Relaxed surfaces of KTaW8S12Se6 (P63/mmc)

Miller indices refer to the conventional cell with roughly a = 9.7 Å, c = 16.3 Å. A slab's termination, or an adsorbate's site, needn't be the most stable one. Unless it was free, the lattice is the bulk crystal's, which may come from another functional.

A (0001) slab (4 K, 48 S, 24 Se, 4 Ta and 32 W atoms), relaxed in r2SCAN+rVV10:
112
Lattice="9.6938 0 0 0 16.7902 0 0 0 31.3605" pbc="T T F"
K 0 0.001 7.744
Se 1.638 4.661 10.026
Se 8.055 4.661 10.026
Se 0 7.488 10.028
Se 3.213 13.039 10.031
Se 6.48 13.039 10.031
Se 4.847 15.88 10.029
S 3.22 7.459 10.147
S 6.473 7.459 10.147
S 4.847 10.271 10.149
S 0 1.898 10.152
S 3.241 1.875 10.161
S 6.453 1.875 10.161
S 4.847 4.663 10.164
S 1.608 10.262 10.169
S 8.085 10.262 10.169
S 0 13.043 10.166
S 1.641 15.841 10.154
S 8.053 15.841 10.154
Ta 0 0.001 11.704
W 3.22 0.032 11.708
W 6.474 0.032 11.708
W 1.637 2.777 11.707
W 4.847 2.803 11.711
W 8.057 2.777 11.707
W 0 5.597 11.713
W 3.262 5.602 11.708
W 6.432 5.602 11.708
W 1.633 8.418 11.711
Ta 4.847 8.394 11.705
W 8.061 8.418 11.711
W 0 11.189 11.719
W 3.219 11.163 11.712
W 6.475 11.163 11.712
W 1.584 13.985 11.711
W 4.847 13.992 11.715
W 8.11 13.985 11.711
S 0 1.896 13.252
S 3.239 1.874 13.258
S 6.455 1.874 13.258
S 4.847 4.661 13.258
S 3.208 7.448 13.263
S 6.485 7.448 13.263
S 1.611 10.26 13.263
S 4.847 10.285 13.264
S 8.082 10.26 13.263
S 0 13.051 13.263
S 1.639 15.846 13.254
S 8.054 15.846 13.254
Se 1.639 4.654 13.396
Se 8.055 4.654 13.396
Se 0 7.486 13.398
Se 3.21 13.044 13.399
Se 6.484 13.044 13.399
Se 4.847 15.886 13.397
K 0 0.005 15.681
K 4.847 8.39 15.68
Se 4.847 0.909 17.963
Se 3.208 3.741 17.964
Se 6.486 3.741 17.964
Se 0 9.299 17.963
Se 1.637 12.141 17.962
Se 8.057 12.141 17.962
S 1.638 0.947 18.098
S 8.055 0.947 18.098
S 0 3.734 18.102
S 1.608 6.521 18.102
S 4.847 6.499 18.108
S 8.085 6.521 18.102
S 3.207 9.34 18.106
S 6.486 9.34 18.106
S 4.847 12.135 18.097
S 0 14.9 18.096
S 3.236 14.925 18.097
S 6.458 14.925 18.097
W 4.847 2.799 19.648
W 0 5.592 19.65
W 0 11.193 19.645
W 3.263 11.201 19.649
W 6.431 11.201 19.649
W 1.628 14.023 19.649
W 4.847 13.996 19.642
W 8.066 14.023 19.649
W 3.214 16.768 19.65
W 6.48 16.768 19.65
Ta 0 0.001 19.656
W 1.585 2.793 19.653
W 8.108 2.793 19.653
W 3.21 5.618 19.653
W 6.483 5.618 19.653
W 1.627 8.363 19.652
Ta 4.847 8.394 19.656
W 8.067 8.363 19.652
S 1.627 0.936 21.214
S 8.067 0.936 21.214
S 0 3.733 21.197
S 1.606 6.52 21.2
S 4.847 6.497 21.209
S 8.088 6.52 21.2
S 3.206 9.344 21.207
S 6.488 9.344 21.207
S 4.847 12.142 21.194
S 0 14.914 21.211
S 3.238 14.924 21.191
S 6.455 14.924 21.191
Se 4.847 0.907 21.332
Se 3.208 3.734 21.334
Se 6.485 3.734 21.334
Se 0 9.305 21.331
Se 1.634 12.146 21.329
Se 8.06 12.146 21.329
K 4.847 8.394 23.616

A (10-12) slab (8 K, 96 S, 48 Se, 8 Ta and 64 W atoms), relaxed in r2SCAN+rVV10:
224
Lattice="19.3876 0 0 0 23.0557 0 0 0 27.0666" pbc="T T F"
Se 3.257 10.546 7.107
Se 3.694 0.399 7.298
Se 6.031 0.39 7.288
Se 16.255 10.81 7.3
Se 16.608 0.019 7.363
S 9.621 10.66 7.421
Se 12.88 11.767 7.384
Se 12.478 23.053 7.352
S 0.965 22.885 7.644
S 8.745 22.858 7.619
K 0.024 5.192 7.736
S 14.555 19.779 8.223
S 4.852 20.245 8.17
S 1.639 19.741 8.312
S 8.069 19.727 8.306
S 11.312 19.764 8.336
S 17.79 19.774 8.343
Se 6.389 12.041 8.403
S 0.143 11.914 8.547
Se 4.907 7.69 8.628
Se 14.531 7.732 8.573
S 1.638 7.783 8.734
S 7.999 7.806 8.733
S 11.343 7.804 8.69
S 17.834 7.84 8.707
W 11.633 10.094 8.736
W 14.158 10.124 8.696
W 1.522 10.111 8.787
W 5.006 10.117 8.793
W 7.896 10.121 8.779
W 18.032 10.162 8.763
W 2.885 21.693 8.79
W 6.827 21.682 8.781
W 12.956 21.434 8.867
W 16.145 21.44 8.874
W 0.067 21.387 9.021
W 9.641 21.376 9.006
K 13.26 14.402 9.537
Se 0.007 17.688 10.174
Se 9.703 17.679 10.167
S 3.277 17.844 10.216
S 6.434 17.836 10.217
S 12.949 17.695 10.27
S 16.155 17.702 10.271
S 4.859 22.175 10.288
Ta 9.679 8.225 10.503
W 16.197 8.23 10.499
S 14.547 22.023 10.524
Ta 0.04 8.208 10.576
W 3.251 8.176 10.552
W 6.453 8.2 10.601
W 12.924 8.181 10.551
Ta 4.859 19.658 10.629
S 11.357 21.912 10.606
S 17.739 21.923 10.617
S 0.025 5.764 10.73
S 3.269 5.774 10.712
S 6.461 5.79 10.72
S 9.687 5.788 10.679
S 12.942 5.788 10.676
S 16.162 5.832 10.661
W 8.078 19.543 10.732
Ta 14.552 19.468 10.746
W 1.636 19.552 10.737
S 1.603 21.994 10.745
S 8.112 21.986 10.733
W 11.379 19.468 10.764
W 17.715 19.477 10.77
S 11.356 10.031 11.007
S 17.747 10.025 11.027
S 1.704 9.978 11.077
S 8.065 10.019 11.056
Se 14.533 10.141 11.081
Se 4.826 10.096 11.2
Se 11.321 15.622 12.138
Se 17.766 15.627 12.121
Se 1.677 15.672 12.082
Se 8.042 15.662 12.09
S 14.56 15.701 12.24
S 4.858 15.776 12.171
W 11.334 6.224 12.413
W 14.549 6.229 12.425
W 17.754 6.221 12.433
Se 1.674 3.66 12.543
Se 8.049 3.673 12.535
Se 11.336 3.709 12.512
Se 17.754 3.705 12.512
W 1.666 6.181 12.464
W 4.864 6.17 12.488
W 8.067 6.196 12.452
S 6.455 19.945 12.471
S 12.946 19.86 12.545
S 16.148 19.871 12.55
S 3.266 19.952 12.471
S 14.551 3.82 12.608
W 3.29 17.533 12.635
W 6.43 17.526 12.636
Se 9.73 19.995 12.606
Se 19.369 19.997 12.612
S 4.862 3.755 12.652
W 0.015 17.479 12.686
W 9.692 17.481 12.681
W 12.969 17.456 12.686
W 16.134 17.465 12.681
S 9.693 7.909 12.935
S 12.937 7.949 12.934
S 16.161 7.969 12.894
S 0.027 7.881 12.993
S 3.26 7.909 12.956
S 6.462 7.912 12.989
K 0.015 10.828 13.533
K 9.767 10.828 13.533
K 4.87 22.356 13.533
K 14.525 22.356 13.533
S 3.26 13.748 14.11
S 6.462 13.745 14.077
S 9.693 13.748 14.132
S 12.937 13.708 14.132
S 0.027 13.776 14.073
S 16.161 13.687 14.173
W 3.29 4.123 14.432
W 6.43 4.131 14.43
W 0.015 4.177 14.38
W 9.692 4.176 14.386
W 12.969 4.201 14.381
W 16.134 4.192 14.385
S 4.862 17.902 14.414
Se 9.73 1.662 14.461
Se 19.369 1.66 14.454
S 12.946 1.797 14.522
S 16.148 1.785 14.517
S 14.551 17.837 14.459
Se 1.674 17.997 14.523
Se 8.049 17.984 14.531
S 3.266 1.705 14.595
S 6.455 1.712 14.596
W 14.549 15.428 14.641
W 17.754 15.436 14.634
W 1.666 15.475 14.602
W 4.864 15.487 14.579
W 8.067 15.461 14.614
Se 11.336 17.948 14.555
Se 17.754 17.952 14.555
W 11.334 15.433 14.653
S 14.56 5.956 14.827
S 4.858 5.881 14.896
Se 11.321 6.035 14.928
Se 17.766 6.03 14.946
Se 1.677 5.984 14.985
Se 8.042 5.995 14.976
Se 4.826 11.56 15.867
Se 14.533 11.516 15.986
S 8.065 11.638 16.011
S 17.747 11.632 16.039
S 1.704 11.679 15.99
S 11.356 11.626 16.06
W 1.636 2.104 16.329
W 8.078 2.114 16.335
W 11.379 2.189 16.302
Ta 14.552 2.189 16.321
W 17.715 2.179 16.296
S 0.025 15.893 16.337
S 6.461 15.867 16.347
S 1.603 22.719 16.321
S 8.112 22.727 16.334
Ta 4.859 1.999 16.437
S 16.162 15.825 16.406
S 3.269 15.883 16.354
S 9.687 15.869 16.387
S 12.942 15.869 16.391
S 17.739 22.789 16.449
Ta 0.04 13.449 16.491
W 3.251 13.48 16.515
W 6.453 13.457 16.466
W 12.924 13.475 16.516
S 14.547 22.69 16.542
S 11.357 22.8 16.46
Ta 9.679 13.432 16.564
W 16.197 13.427 16.567
S 6.434 3.821 16.85
S 12.949 3.962 16.797
S 16.155 3.955 16.795
S 4.859 22.538 16.778
S 3.277 3.813 16.85
Se 0.007 3.969 16.893
Se 9.703 3.978 16.9
K 13.26 7.254 17.53
W 0.067 0.27 18.046
W 9.641 0.281 18.061
W 12.956 0.223 18.199
W 16.145 0.216 18.193
W 1.522 11.546 18.279
W 5.006 11.54 18.274
W 7.896 11.536 18.288
W 18.032 11.495 18.304
W 11.633 11.562 18.331
S 1.638 13.874 18.333
S 7.999 13.85 18.334
W 2.885 23.02 18.277
W 6.827 23.03 18.286
W 14.158 11.532 18.371
S 17.834 13.817 18.359
S 11.343 13.853 18.376
Se 4.907 13.967 18.439
S 0.143 9.743 18.52
Se 14.531 13.925 18.494
S 11.312 1.893 18.731
S 17.79 1.883 18.724
Se 6.389 9.616 18.664
S 1.639 1.916 18.755
S 8.069 1.93 18.761
S 14.555 1.878 18.844
S 4.852 1.412 18.897
K 0.024 16.465 19.331
S 0.965 21.828 19.422
S 8.745 21.855 19.447
S 9.621 10.996 19.645
Se 12.88 9.89 19.683
Se 16.608 21.638 19.703
Se 12.478 21.66 19.715
Se 16.255 10.847 19.766
Se 3.694 21.258 19.769
Se 6.031 21.266 19.779
Se 3.257 11.11 19.959

A (30-32) slab (10 K, 120 S, 60 Se, 10 Ta and 80 W atoms), relaxed in r2SCAN+rVV10 with the first 94 atoms held:
280
Lattice="9.6938 0 0 0 50.2873 0 0 0 28.7489" pbc="T T F"
Se 4.847 16.723 12.03
S 1.607 0.084 12.094
S 4.847 0.094 12.07
S 8.087 0.084 12.094
S 1.642 16.842 12.113
S 8.052 16.842 12.113
Se 1.637 33.474 12.064
Se 8.057 33.474 12.064
S 4.847 33.604 12.107
Se 1.637 8.027 12.92
Se 8.057 8.027 12.92
S 4.847 8.155 12.969
Se 4.847 24.777 12.955
S 1.642 24.922 12.964
S 8.052 24.922 12.964
S 1.607 41.675 12.982
S 4.847 41.669 13.007
S 8.087 41.675 12.982
S 1.607 3.006 13.129
S 4.847 3.013 13.104
S 8.087 3.006 13.129
S 1.642 19.76 13.147
S 8.052 19.76 13.147
K 0 22.341 13.056
S 4.847 36.526 13.143
K 4.847 47.484 13.056
Se 4.847 19.904 13.156
Se 1.637 36.655 13.191
Se 8.057 36.655 13.191
S 4.847 11.077 14.004
Se 1.637 11.208 14.047
Se 8.057 11.208 14.047
S 1.642 27.84 13.998
S 8.052 27.84 13.998
S 1.607 44.597 14.017
S 4.847 44.587 14.041
S 8.087 44.597 14.017
Se 4.847 27.958 14.081
W 1.625 0.93 14.347
W 8.068 0.93 14.347
Ta 4.847 0.92 14.374
W 0 9.302 14.374
W 3.262 9.304 14.368
W 6.432 9.304 14.368
W 1.585 17.681 14.38
W 4.847 17.683 14.374
W 8.109 17.681 14.38
Ta 0 26.064 14.374
W 3.222 26.054 14.402
W 6.472 26.054 14.402
W 1.636 34.438 14.396
W 4.847 34.445 14.374
W 8.058 34.438 14.396
W 0 42.827 14.374
W 3.211 42.834 14.353
W 6.483 42.834 14.353
Se 3.21 15.777 14.702
Se 6.483 15.777 14.702
S 0 15.907 14.745
S 0 32.685 14.708
S 3.24 32.674 14.732
S 6.454 32.674 14.732
Se 0 49.314 14.667
S 3.205 49.432 14.751
S 6.489 49.432 14.751
Se 0 7.08 15.592
S 3.205 7.225 15.602
S 6.489 7.225 15.602
S 0 23.972 15.645
S 3.24 23.978 15.62
S 6.454 23.978 15.62
Se 3.21 40.617 15.558
Se 6.483 40.617 15.558
S 0 40.746 15.606
K 4.847 4.644 15.693
K 0 29.788 15.693
S 0 35.603 15.742
S 3.205 2.063 15.785
S 6.489 2.063 15.785
Se 0 2.208 15.794
S 0 18.829 15.78
Se 3.21 18.958 15.828
Se 6.483 18.958 15.828
S 3.24 35.597 15.767
S 6.454 35.597 15.767
S 3.205 10.143 16.635
S 6.489 10.143 16.635
S 0 43.668 16.641
Se 0 10.261 16.719
S 0 26.89 16.679
S 3.24 26.901 16.655
S 6.454 26.901 16.655
Se 3.21 43.798 16.685
Se 6.483 43.798 16.685
Se 4.847 3.526 7.018
Se 1.715 20.372 7.037
Se 7.979 20.372 7.037
S 1.644 37.003 7.244
S 8.05 37.003 7.244
S 4.847 37.448 7.197
S 1.611 3.725 7.288
S 8.083 3.725 7.288
Se 4.847 11.633 7.286
S 4.847 20.247 7.339
S 4.847 44.898 7.358
S 1.505 28.526 7.57
S 8.189 28.526 7.57
Se 1.76 45.779 8.043
Se 7.934 45.779 8.043
S 4.847 28.304 8.142
S 1.77 12.353 8.232
S 7.923 12.353 8.232
K 0 6.364 8.451
K 4.847 40.016 9.027
Ta 4.847 36.358 9.118
W 1.504 2.843 9.231
W 4.847 2.826 9.153
W 8.19 2.843 9.231
Ta 0 11.301 9.212
S 0 17.967 9.243
W 1.851 19.579 9.161
W 7.842 19.579 9.161
W 2.859 27.908 9.245
W 6.835 27.908 9.245
W 1.481 36.3 9.227
W 8.212 36.3 9.227
W 0 44.796 9.213
Se 3.189 0.956 9.323
Se 6.504 0.956 9.323
W 3.593 11.113 9.33
W 6.101 11.113 9.33
W 4.847 19.504 9.345
W 0 27.873 9.343
Se 0 34.321 9.333
W 3.611 44.499 9.285
W 6.083 44.499 9.285
S 0 1.01 9.444
S 3.234 17.714 9.424
S 6.459 17.714 9.424
S 3.214 34.574 9.402
S 6.48 34.574 9.402
K 0 14.914 9.906
S 0 9.133 10.214
Se 3.211 25.72 10.199
Se 6.483 25.72 10.199
Se 0 42.53 10.154
S 3.26 9.058 10.3
S 6.434 9.058 10.3
S 0 20.75 10.278
S 0 25.798 10.306
S 3.21 42.491 10.336
S 6.484 42.491 10.336
Se 3.216 4.153 10.538
Se 6.478 4.153 10.538
S 3.212 37.515 10.486
S 6.482 37.515 10.486
S 0 4.041 10.623
S 3.24 20.824 10.563
S 6.454 20.824 10.563
Se 0 37.753 10.58
S 3.22 45.556 11.322
S 6.473 45.556 11.322
S 0 12.074 11.405
S 3.267 12.067 11.413
S 6.427 12.067 11.413
S 0 28.852 11.408
Se 3.211 28.982 11.373
Se 6.482 28.982 11.373
Se 0 45.737 11.418
W 1.627 10.255 11.709
W 8.066 10.255 11.709
Ta 0 18.634 11.702
W 3.236 18.624 11.733
W 6.458 18.624 11.733
W 1.588 27.004 11.743
W 4.847 27.003 11.742
W 8.106 27.004 11.743
W 3.257 35.379 11.746
W 6.437 35.379 11.746
W 1.609 43.75 11.747
W 8.084 43.75 11.747
W 0 1.851 11.767
W 3.202 1.858 11.755
W 6.492 1.858 11.755
W 4.847 10.221 11.786
W 0 35.375 11.762
Ta 4.847 43.719 11.786
W 1.611 8.36 17.016
Ta 4.847 8.35 17.046
W 8.083 8.36 17.016
W 3.218 16.727 17.04
W 6.476 16.727 17.04
W 0 16.762 16.966
W 1.655 25.131 16.996
W 4.847 25.137 16.981
W 8.039 25.131 16.996
Ta 0 33.511 17.012
W 3.252 33.536 16.973
W 6.442 33.536 16.973
W 1.592 41.891 17.01
W 4.847 41.899 16.997
W 8.102 41.891 17.01
W 3.253 50.247 17.021
W 6.44 50.247 17.021
W 0 50.275 16.973
S 1.576 14.916 17.335
S 4.847 14.898 17.336
S 8.117 14.916 17.335
Se 1.614 48.276 17.293
Se 8.08 48.276 17.293
S 4.847 48.432 17.334
Se 4.847 31.515 17.361
S 1.682 31.707 17.428
S 8.012 31.707 17.428
S 1.607 6.161 18.186
S 8.086 6.161 18.186
S 4.847 22.927 18.168
Se 4.847 39.528 18.189
Se 1.652 22.859 18.259
Se 8.042 22.859 18.259
S 1.645 39.761 18.275
S 8.049 39.761 18.275
S 1.594 17.933 18.441
S 8.099 17.933 18.441
S 1.668 34.728 18.432
S 8.026 34.728 18.432
S 4.847 1.072 18.491
Se 1.625 1.26 18.543
Se 8.069 1.26 18.543
S 4.847 6.234 18.471
S 4.847 17.856 18.518
Se 4.847 34.89 18.496
K 4.847 12.078 18.848
S 1.612 9.271 19.325
S 8.082 9.271 19.325
S 4.847 26.06 19.307
W 0 7.481 19.404
W 1.28 15.882 19.412
W 8.413 15.882 19.412
Se 1.648 26.048 19.421
Se 8.046 26.048 19.421
S 1.623 42.698 19.364
S 8.07 42.698 19.364
Se 4.847 42.972 19.423
K 0 45.58 19.374
W 1.252 49.334 19.446
W 8.442 49.334 19.446
S 4.847 9.019 19.506
Ta 4.847 15.704 19.51
W 3.405 24.204 19.531
W 6.289 24.204 19.531
W 2.022 32.712 19.479
W 4.847 32.699 19.462
W 7.671 32.712 19.479
W 3.372 40.992 19.534
W 6.322 40.992 19.534
W 4.847 49.24 19.472
W 2.996 7.406 19.587
W 6.698 7.406 19.587
W 0 24.171 19.603
K 0 37.209 19.642
Ta 0 40.883 19.639
S 3.074 14.623 20.486
S 6.62 14.623 20.486
S 0 32.334 20.503
S 3.142 48.262 20.521
S 6.552 48.262 20.521
S 0 48.666 21.285
S 0 6.738 21.41
Se 3.282 32.284 21.44
Se 6.411 32.284 21.44
Se 0 15.441 21.454
S 3.271 23.48 21.516
S 6.423 23.48 21.516
S 0 39.765 21.54
S 3.2 40.3 21.522
S 6.493 40.3 21.522
Se 3.134 6.614 21.712
Se 6.56 6.614 21.712
Se 0 23.387 21.706

A (30-32) slab (10 K, 120 S, 60 Se, 10 Ta and 80 W atoms), relaxed in r2SCAN+rVV10 with the first 94 atoms held:
280
Lattice="9.6938 0 0 0 50.2873 0 0 0 28.7489" pbc="T T F"
Se 4.847 16.723 12.03
S 1.607 0.084 12.094
S 4.847 0.094 12.07
S 8.087 0.084 12.094
S 1.642 16.842 12.113
S 8.052 16.842 12.113
Se 1.637 33.474 12.064
Se 8.057 33.474 12.064
S 4.847 33.604 12.107
Se 1.637 8.027 12.92
Se 8.057 8.027 12.92
S 4.847 8.155 12.969
Se 4.847 24.777 12.955
S 1.642 24.922 12.964
S 8.052 24.922 12.964
S 1.607 41.675 12.982
S 4.847 41.669 13.007
S 8.087 41.675 12.982
S 1.607 3.006 13.129
S 4.847 3.013 13.104
S 8.087 3.006 13.129
S 1.642 19.76 13.147
S 8.052 19.76 13.147
K 0 22.341 13.056
S 4.847 36.526 13.143
K 4.847 47.484 13.056
Se 4.847 19.904 13.156
Se 1.637 36.655 13.191
Se 8.057 36.655 13.191
S 4.847 11.077 14.004
Se 1.637 11.208 14.047
Se 8.057 11.208 14.047
S 1.642 27.84 13.998
S 8.052 27.84 13.998
S 1.607 44.597 14.017
S 4.847 44.587 14.041
S 8.087 44.597 14.017
Se 4.847 27.958 14.081
W 1.625 0.93 14.347
W 8.068 0.93 14.347
Ta 4.847 0.92 14.374
W 0 9.302 14.374
W 3.262 9.304 14.368
W 6.432 9.304 14.368
W 1.585 17.681 14.38
W 4.847 17.683 14.374
W 8.109 17.681 14.38
Ta 0 26.064 14.374
W 3.222 26.054 14.402
W 6.472 26.054 14.402
W 1.636 34.438 14.396
W 4.847 34.445 14.374
W 8.058 34.438 14.396
W 0 42.827 14.374
W 3.211 42.834 14.353
W 6.483 42.834 14.353
Se 3.21 15.777 14.702
Se 6.483 15.777 14.702
S 0 15.907 14.745
S 0 32.685 14.708
S 3.24 32.674 14.732
S 6.454 32.674 14.732
Se 0 49.314 14.667
S 3.205 49.432 14.751
S 6.489 49.432 14.751
Se 0 7.08 15.592
S 3.205 7.225 15.602
S 6.489 7.225 15.602
S 0 23.972 15.645
S 3.24 23.978 15.62
S 6.454 23.978 15.62
Se 3.21 40.617 15.558
Se 6.483 40.617 15.558
S 0 40.746 15.606
K 4.847 4.644 15.693
K 0 29.788 15.693
S 0 35.603 15.742
S 3.205 2.063 15.785
S 6.489 2.063 15.785
Se 0 2.208 15.794
S 0 18.829 15.78
Se 3.21 18.958 15.828
Se 6.483 18.958 15.828
S 3.24 35.597 15.767
S 6.454 35.597 15.767
S 3.205 10.143 16.635
S 6.489 10.143 16.635
S 0 43.668 16.641
Se 0 10.261 16.719
S 0 26.89 16.679
S 3.24 26.901 16.655
S 6.454 26.901 16.655
Se 3.21 43.798 16.685
Se 6.483 43.798 16.685
Se 4.847 3.568 7.013
Se 1.718 20.372 7.037
Se 7.976 20.372 7.037
S 1.644 37.007 7.245
S 8.05 37.007 7.245
S 4.847 37.446 7.196
S 1.572 3.708 7.287
S 8.122 3.708 7.287
Se 4.847 11.605 7.283
S 4.847 20.244 7.341
S 4.847 44.886 7.356
S 1.51 28.529 7.563
S 8.184 28.529 7.563
S 4.847 28.299 8.147
Se 1.759 45.788 8.053
Se 7.935 45.788 8.053
S 1.773 12.354 8.235
S 7.921 12.354 8.235
K 0 6.362 8.436
K 4.847 40.019 9.025
W 4.847 2.837 9.138
Ta 4.847 36.359 9.118
W 1.443 2.835 9.239
W 8.25 2.835 9.239
Ta 0 11.303 9.215
S 0 17.965 9.243
W 1.85 19.579 9.161
W 7.844 19.579 9.161
W 2.847 27.907 9.245
W 6.846 27.907 9.245
W 1.481 36.301 9.228
W 8.212 36.301 9.228
W 0 44.797 9.22
Se 3.184 0.979 9.316
Se 6.509 0.979 9.316
W 3.589 11.11 9.331
W 6.105 11.11 9.331
W 4.847 19.502 9.347
W 0 27.873 9.341
Se 0 34.322 9.332
W 3.608 44.497 9.283
W 6.086 44.497 9.283
S 0 0.971 9.448
S 3.233 17.714 9.424
S 6.461 17.714 9.424
S 3.213 34.575 9.402
S 6.48 34.575 9.402
K 0 14.922 9.917
S 0 9.135 10.214
Se 3.212 25.717 10.195
Se 6.482 25.717 10.195
Se 0 42.53 10.155
S 3.258 9.056 10.301
S 6.436 9.056 10.301
S 0 20.751 10.279
S 0 25.8 10.313
S 3.207 42.491 10.337
S 6.486 42.491 10.337
Se 3.206 4.14 10.519
Se 6.488 4.14 10.519
S 3.212 37.516 10.486
S 6.482 37.516 10.486
S 0 4.063 10.646
S 3.239 20.823 10.563
S 6.455 20.823 10.563
Se 0 37.754 10.58
S 3.22 45.555 11.319
S 6.474 45.555 11.319
S 0 12.077 11.407
S 3.267 12.067 11.412
S 6.426 12.067 11.412
S 0 28.845 11.411
Se 3.213 28.986 11.371
Se 6.481 28.986 11.371
Se 0 45.741 11.423
W 1.628 10.255 11.708
W 8.066 10.255 11.708
Ta 0 18.634 11.702
W 3.235 18.624 11.734
W 6.459 18.624 11.734
W 1.593 27.003 11.743
W 4.847 27.004 11.74
W 8.101 27.003 11.743
W 3.256 35.379 11.746
W 6.437 35.379 11.746
W 1.608 43.75 11.747
W 8.085 43.75 11.747
W 0 1.851 11.768
W 3.201 1.859 11.754
W 6.493 1.859 11.754
W 4.847 10.221 11.784
W 0 35.376 11.761
Ta 4.847 43.719 11.784
W 1.612 8.36 17.015
Ta 4.847 8.35 17.046
W 8.081 8.36 17.015
W 3.219 16.727 17.04
W 6.475 16.727 17.04
W 0 16.763 16.965
W 1.655 25.131 16.995
W 4.847 25.137 16.981
W 8.039 25.131 16.995
Ta 0 33.524 17.018
W 3.25 33.536 16.972
W 6.444 33.536 16.972
W 1.592 41.891 17.01
W 4.847 41.899 16.997
W 8.102 41.891 17.01
W 3.255 50.248 17.02
W 6.439 50.248 17.02
W 0 50.275 16.973
S 1.576 14.916 17.334
S 4.847 14.897 17.338
S 8.117 14.916 17.334
Se 4.847 31.523 17.344
Se 1.615 48.277 17.294
Se 8.079 48.277 17.294
S 4.847 48.43 17.334
S 1.678 31.704 17.422
S 8.016 31.704 17.422
S 1.608 6.162 18.186
S 8.086 6.162 18.186
S 4.847 22.927 18.167
Se 4.847 39.527 18.19
Se 1.652 22.861 18.26
Se 8.042 22.861 18.26
S 1.646 39.761 18.275
S 8.048 39.761 18.275
S 1.594 17.933 18.44
S 8.099 17.933 18.44
S 1.674 34.724 18.446
S 8.02 34.724 18.446
S 4.847 1.071 18.494
Se 1.626 1.258 18.543
Se 8.068 1.258 18.543
S 4.847 6.233 18.469
S 4.847 17.854 18.519
Se 4.847 34.886 18.504
K 4.847 12.076 18.852
S 1.613 9.27 19.325
S 8.08 9.27 19.325
S 4.847 26.061 19.306
W 0 7.481 19.402
W 1.28 15.884 19.411
W 8.414 15.884 19.411
Se 1.649 26.048 19.42
Se 8.045 26.048 19.42
S 1.623 42.698 19.364
S 8.071 42.698 19.364
Se 4.847 42.973 19.423
K 0 45.591 19.365
W 1.251 49.333 19.448
W 8.443 49.333 19.448
S 4.847 9.02 19.504
Ta 4.847 15.703 19.514
W 3.407 24.205 19.532
W 6.287 24.205 19.532
W 2.025 32.688 19.47
W 4.847 32.678 19.456
W 7.668 32.688 19.47
W 3.373 40.992 19.534
W 6.321 40.992 19.534
W 4.847 49.238 19.472
W 2.998 7.406 19.587
W 6.695 7.406 19.587
W 0 24.171 19.607
K 0 37.211 19.62
Ta 0 40.882 19.639
S 3.07 14.631 20.493
S 6.624 14.631 20.493
S 0 32.335 20.517
S 3.141 48.279 20.535
S 6.553 48.279 20.535
S 0 48.665 21.288
S 0 6.739 21.409
Se 3.279 32.028 21.37
Se 6.415 32.028 21.37
Se 0 15.461 21.459
S 3.275 23.48 21.517
S 6.418 23.48 21.517
S 0 39.758 21.537
S 3.201 40.3 21.522
S 6.493 40.3 21.522
Se 3.134 6.613 21.711
Se 6.56 6.613 21.711
Se 0 23.39 21.711
